Relaxed surfaces of TlHf4Nb8Si12Sb8Te4 (Cmmm)

Miller indices refer to the conventional cell with roughly a = 5.2 Å, b = 56.5 Å, c = 5.2 Å. A slab's termination, or an adsorbate's site, needn't be the most stable one. Unless it was free, the lattice is the bulk crystal's, which may come from another functional.

A (151) slab (12 Hf, 24 Nb, 24 Sb, 36 Si, 12 Te and 3 Tl atoms), relaxed in r2SCAN+rVV10:
111
Lattice="7.2908 0 0 1.8246 29.6245 0 0 0 25.563" pbc="T T F"
Sb 3.645 19.854 7.603
Sb 7.288 19.853 7.604
Si 3.645 24.997 7.619
Si 7.282 24.996 7.619
Te 1.822 4.452 8.245
Te 5.477 4.218 8.286
Tl 3.483 1.808 8.448
Hf 1.819 26.818 8.398
Hf 5.463 26.83 8.386
Sb 3.648 11.006 8.508
Sb 7.293 11.022 8.507
Si 3.646 16.177 8.586
Si 7.291 16.177 8.587
Nb 3.648 22.621 8.718
Nb 7.282 22.621 8.718
Nb 1.822 18.079 9.111
Nb 5.468 18.079 9.111
Si 1.82 24.411 9.26
Si 5.464 24.423 9.261
Si 7.301 7.349 9.524
Si 3.642 7.361 9.533
Nb 3.648 13.822 9.637
Nb 7.29 13.821 9.637
Sb 1.82 20.91 9.944
Sb 5.466 20.906 9.949
Nb 1.823 9.213 10.014
Nb 5.473 9.211 10.014
Si 1.824 15.649 10.201
Si 5.468 15.649 10.202
Te 3.639 27.986 10.237
Te 7.287 27.981 10.246
Hf 3.654 4.813 10.438
Hf 7.292 4.763 10.433
Sb 1.825 12.066 10.826
Sb 5.469 12.061 10.825
Si 3.644 23.934 10.995
Si 7.284 23.934 10.998
Si 1.821 6.775 11.122
Si 5.478 6.772 11.117
Sb 3.644 18.627 11.182
Sb 7.291 18.627 11.182
Hf 1.817 25.929 11.623
Hf 5.464 25.95 11.627
Te 1.842 2.864 11.768
Te 5.468 2.854 11.807
Si 3.647 15.101 11.932
Si 7.291 15.102 11.932
Sb 3.649 9.771 12.073
Sb 7.293 9.772 12.074
Nb 3.641 21.533 12.094
Nb 7.29 21.532 12.098
Nb 1.823 16.953 12.583
Nb 5.468 16.954 12.581
Si 1.822 23.401 12.69
Si 5.462 23.401 12.688
Tl 0 0 12.782
Si 3.653 6.224 12.875
Si 7.293 6.224 12.873
Nb 3.648 12.671 12.982
Nb 7.292 12.672 12.98
Nb 1.825 8.093 13.465
Nb 5.475 8.092 13.469
Sb 1.822 19.852 13.489
Sb 5.466 19.853 13.49
Si 1.824 14.523 13.631
Si 5.469 14.524 13.631
Te 3.648 26.771 13.756
Te 7.273 26.761 13.795
Hf 3.652 3.675 13.936
Hf 7.298 3.696 13.94
Sb 1.825 10.998 14.381
Sb 5.471 10.998 14.381
Si 7.294 22.85 14.441
Si 3.637 22.853 14.446
Si 1.831 5.691 14.565
Si 5.471 5.69 14.568
Sb 3.646 17.563 14.738
Sb 7.29 17.559 14.737
Hf 5.461 24.811 15.125
Hf 1.823 24.862 15.13
Te 1.828 1.644 15.317
Te 5.476 1.639 15.326
Si 3.647 13.975 15.361
Si 7.292 13.976 15.362
Nb 3.642 20.414 15.549
Nb 7.292 20.412 15.549
Sb 3.65 8.718 15.614
Sb 7.295 8.715 15.619
Nb 1.825 15.803 15.926
Nb 5.467 15.803 15.926
Si 1.814 22.276 16.039
Si 5.474 22.264 16.03
Si 3.651 5.201 16.302
Si 7.296 5.214 16.303
Nb 3.648 11.546 16.452
Nb 7.294 11.545 16.452
Nb 1.834 7.004 16.845
Nb 5.467 7.004 16.845
Si 1.825 13.447 16.976
Si 5.469 13.448 16.977
Sb 1.823 18.603 17.056
Sb 5.467 18.619 17.055
Tl 5.633 27.816 17.115
Hf 3.652 2.795 17.177
Hf 7.296 2.806 17.165
Te 7.294 25.173 17.318
Te 3.638 25.407 17.277
Si 1.833 4.628 17.944
Si 5.471 4.628 17.944
Sb 1.827 9.771 17.959
Sb 5.47 9.77 17.96

A (151) slab (12 Hf, 24 Nb, 24 Sb, 36 Si, 12 Te and 3 Tl atoms), relaxed in r2SCAN+rVV10 with the first 43 atoms held:
111
Lattice="7.2908 0 0 1.8246 29.6245 0 0 0 26.1968" pbc="T T F"
Nb 3.649 17.151 11.156
Nb 7.295 17.151 11.156
Nb 1.826 12.533 11.579
Nb 5.472 12.531 11.578
Sb 1.827 24.373 11.575
Sb 5.472 24.373 11.575
Si 1.827 19.018 11.76
Si 5.472 19.018 11.76
Te 1.825 1.637 11.887
Te 5.471 1.64 11.888
Hf 3.648 8.122 12.068
Hf 7.294 8.15 12.077
Sb 1.826 15.461 12.525
Sb 5.472 15.461 12.525
Si 7.296 27.386 12.548
Si 3.649 27.386 12.551
Si 1.827 10.089 12.702
Si 5.47 10.088 12.705
Sb 3.649 22.013 12.728
Sb 7.295 22.013 12.728
Hf 5.472 29.324 13.176
Hf 1.827 29.352 13.185
Te 1.825 6.213 13.366
Te 5.471 6.21 13.366
Si 3.649 18.457 13.494
Si 7.294 18.457 13.494
Sb 3.648 13.101 13.678
Sb 7.294 13.102 13.678
Nb 3.649 24.941 13.675
Nb 7.295 24.943 13.675
Nb 1.826 20.323 14.097
Nb 5.472 20.324 14.097
Si 1.828 26.826 14.283
Si 5.47 26.825 14.285
Tl 3.648 3.364 14.361
Si 3.65 9.528 14.437
Si 7.292 9.528 14.439
Nb 3.648 16.03 14.625
Nb 7.294 16.03 14.625
Nb 1.825 11.41 15.047
Nb 5.471 11.412 15.047
Sb 1.826 23.251 15.044
Sb 5.472 23.252 15.044
Si 3.646 11.735 7.698
Si 7.298 11.723 7.699
Te 1.828 2.388 8.158
Te 5.47 2.396 8.168
Nb 1.822 13.539 8.245
Nb 5.476 13.54 8.241
Hf 3.65 9.267 8.858
Hf 7.294 9.253 8.877
Sb 1.826 16.503 8.955
Sb 5.473 16.504 8.953
Sb 3.649 23.274 9.189
Sb 7.293 23.275 9.189
Si 3.651 28.349 9.174
Si 7.295 28.354 9.177
Si 1.825 11.225 9.283
Si 5.473 11.225 9.279
Hf 3.646 0.846 9.714
Hf 7.296 0.778 9.67
Te 1.833 7.241 9.776
Te 5.465 7.239 9.751
Si 3.649 19.611 10.148
Si 7.295 19.611 10.147
Tl 7.3 4.245 10.176
Sb 3.651 14.313 10.169
Sb 7.292 14.314 10.173
Nb 3.663 26.073 10.319
Nb 7.283 26.073 10.318
Nb 1.827 21.466 10.676
Nb 5.472 21.465 10.675
Si 1.828 27.91 10.814
Si 5.472 27.93 10.805
Si 3.656 10.691 11.042
Si 7.287 10.697 11.045
Si 1.826 17.915 15.221
Si 5.471 17.917 15.221
Te 1.819 0.534 15.521
Te 5.474 0.545 15.519
Hf 3.699 7.077 15.473
Hf 7.218 7.068 15.461
Si 1.817 8.983 15.966
Si 5.465 9.015 16.038
Sb 1.826 14.246 16.013
Sb 5.471 14.249 16.011
Si 3.648 26.215 16.029
Si 7.295 26.214 16.028
Sb 3.649 20.959 16.272
Sb 7.294 20.958 16.273
Hf 1.821 28.16 16.519
Hf 5.475 28.171 16.512
Te 5.408 5.152 16.902
Si 3.649 17.388 16.927
Si 7.294 17.389 16.927
Tl 1.017 4.017 17.054
Nb 3.65 23.812 17.113
Nb 7.293 23.811 17.112
Sb 3.651 12.067 17.263
Sb 7.291 12.065 17.262
Nb 1.827 19.234 17.499
Nb 5.47 19.234 17.499
Si 1.826 25.75 17.657
Si 5.472 25.758 17.655
Te 1.829 7.12 17.773
Nb 3.647 15.03 17.941
Nb 7.295 15.03 17.941
Si 1.826 16.798 18.475
Si 5.471 16.797 18.476
Sb 1.826 22.014 18.589
Sb 5.472 22.015 18.59
